Relaxed structures from a DFT study of these cases:
- cleavage on the (100) plane of NbC (Fm-3m)
- the (100) surface of NbC (Fm-3m); cut between atomic planes 2.24 Å apart, with Nb and C outermost on both sides

They can include metastable forms, forms that only their symmetry keeps from distorting, and reference structures, such as a clean host or a free molecule. Many lattices were held, and may come from another functional. Learned potentials proposed many of the starting structures, and made any amorphous part.

The crystal (NbC), relaxed in r2SCAN with the lattice free:
{"group": "Fm-3m", "cell": {"a": 4.482}, "sites": [["C", "4b", 0, 0, 0.5], ["Nb", "4a", 0, 0, 0]]}

A slab (7 C and 7 Nb atoms), relaxed in r2SCAN with the first 2 atoms held:
14
Lattice="3.1694 0 0 0 3.1694 0 0 0 25.9" pbc="T T F"
C 0 0 12.974
Nb 1.584 1.585 12.974
C 1.581 1.588 6.234
Nb 3.166 0.003 6.412
C 3.167 0.002 8.466
Nb 1.582 1.587 8.569
Nb 3.168 0.001 10.713
C 1.583 1.586 10.763
C 1.586 1.583 15.184
Nb 0.001 3.168 15.234
Nb 1.587 1.582 17.378
C 0.002 3.167 17.481
Nb 0.003 3.166 19.535
C 1.587 1.582 19.713

The crystal (NbC), relaxed in PBEsol with the lattice free:
{"group": "Fm-3m", "cell": {"a": 4.451}, "sites": [["C", "4b", 0, 0, 0.5], ["Nb", "4a", 0, 0, 0]]}

The crystal (NbC), relaxed in RPBE with the lattice free:
{"group": "Fm-3m", "cell": {"a": 4.504}, "sites": [["C", "4b", 0, 0, 0.5], ["Nb", "4a", 0, 0, 0]]}
